Relaxed surfaces of Pt4Te3Hg (Cm)

Miller indices refer to the conventional cell with roughly a = 13.9 Å, b = 4.0 Å, c = 6.7 Å, beta = 96.7°. A slab's termination, or an adsorbate's site, needn't be the most stable one. Unless it was free, the lattice is the bulk crystal's, which may come from another functional.

A (100) slab (2 Hg, 8 Pt and 6 Te atoms), relaxed in r2SCAN with the first 10 atoms held:
16
Lattice="4.0074 0 0 0 6.6582 0 0 0 25.5787" pbc="T T F"
Te 0 0.378 5.881
Te 2.004 3.788 5.984
Pt 0 2.675 7.171
Pt 2.004 6.035 7.234
Pt 0 4.928 8.634
Pt 2.004 1.658 8.666
Te 0 0.554 9.884
Hg 2.004 3.938 10.296
Te 2.004 6.219 12.783
Te 0 3.002 12.863
Pt 2.004 1.874 14.092
Pt 0 5.227 14.127
Pt 2.004 4.17 15.541
Pt 0 0.797 15.574
Te 2.004 6.419 16.853
Hg 0 3.113 17.068

A (100) slab with H added as an adsorbate (1 H, 4 Hg, 16 Pt and 12 Te atoms), relaxed in r2SCAN with the first 20 atoms held:
33
Lattice="4.0074 6.6582 0 -4.0074 6.6582 0 0 0 25.5787" pbc="T T F"
Hg 0 3.114 6.001
Hg 0 9.772 6.001
Te -2.004 6.417 6.229
Te 2.004 6.417 6.229
Pt 0 0.805 7.503
Pt -2.004 4.163 7.534
Pt 2.004 4.163 7.534
Pt 0 7.464 7.503
Pt 0 5.23 8.936
Pt 0 11.888 8.936
Pt -2.004 8.528 9.002
Pt 2.004 8.528 9.002
Te 0 3.002 10.215
Te 0 9.66 10.215
Te -2.004 6.219 10.296
Te 2.004 6.219 10.296
Hg -2.004 3.938 12.783
Hg 2.004 3.938 12.783
Te 0 0.554 13.195
Te 0 7.212 13.195
Pt 0.016 4.977 14.442
H -0.355 3.306 14.528
Pt -2.003 8.278 14.472
Pt 2.003 8.268 14.459
Pt 0.004 11.586 14.49
Pt -2.006 6.008 15.908
Pt 2.03 6.019 15.919
Pt 0.011 9.33 15.941
Pt 0.002 2.594 16.01
Te -2.022 3.774 17.2
Te 2.026 3.773 17.171
Te 0.007 7.031 17.231
Te 0.018 0.344 17.312

A (100) slab with H added as an adsorbate (1 H, 4 Hg, 16 Pt and 12 Te atoms), relaxed in r2SCAN with the first 20 atoms held:
33
Lattice="4.0074 6.6582 0 -4.0074 6.6582 0 0 0 25.5787" pbc="T T F"
Te 0 0.378 5.881
Te 0 7.036 5.881
Te -2.004 3.788 5.984
Te 2.004 3.788 5.984
Pt 0 2.675 7.171
Pt -2.004 6.035 7.234
Pt 2.004 6.035 7.234
Pt 0 9.333 7.171
Pt 0 4.928 8.634
Pt 0 11.586 8.634
Pt -2.004 8.317 8.666
Pt 2.004 8.317 8.666
Te 0 0.554 9.884
Te 0 7.212 9.884
Hg -2.004 3.938 10.296
Hg 2.004 3.938 10.296
Te -2.004 6.219 12.783
Te 2.004 6.219 12.783
Te 0 3.002 12.863
Te 0 9.66 12.863
Pt -2.004 8.463 14.101
Pt 2.004 8.522 14.101
Pt 0.005 5.224 14.154
Pt -0.004 11.882 14.154
Pt -0.003 0.793 15.618
Pt -2.003 4.151 15.553
Pt 0.002 7.451 15.615
H -2.036 9.213 15.594
Pt 2.002 4.256 15.71
Te -2.003 6.382 16.878
Te 2.004 6.5 16.943
Hg -0.072 3.129 17.197
Hg 0.066 9.784 17.186

A (100) slab with H added as an adsorbate (1 H, 4 Hg, 16 Pt and 12 Te atoms), relaxed in r2SCAN with the first 20 atoms held:
33
Lattice="4.0074 6.6582 0 -4.0074 6.6582 0 0 0 25.5787" pbc="T T F"
Te 0 0.378 5.881
Te 0 7.036 5.881
Te -2.004 3.788 5.984
Te 2.004 3.788 5.984
Pt 0 2.675 7.171
Pt -2.004 6.035 7.234
Pt 2.004 6.035 7.234
Pt 0 9.333 7.171
Pt 0 4.928 8.634
Pt 0 11.586 8.634
Pt -2.004 8.317 8.666
Pt 2.004 8.317 8.666
Te 0 0.554 9.884
Te 0 7.212 9.884
Hg -2.004 3.938 10.296
Hg 2.004 3.938 10.296
Te -2.004 6.219 12.783
Te 2.004 6.219 12.783
Te 0 3.002 12.863
Te 0 9.66 12.863
Pt 0.012 5.228 14.119
Pt -2.003 8.53 14.114
Pt 2.003 8.534 14.091
Pt -0.01 11.887 14.12
Pt -2.002 4.197 15.517
Pt -0.007 0.791 15.569
Pt 2.002 4.151 15.636
Pt 0.008 7.447 15.567
Te -2.003 6.439 16.848
Te 2.004 6.468 16.884
Hg -0.176 3.072 17.111
H 2.028 3.487 17.097
Hg 0.186 9.727 17.111
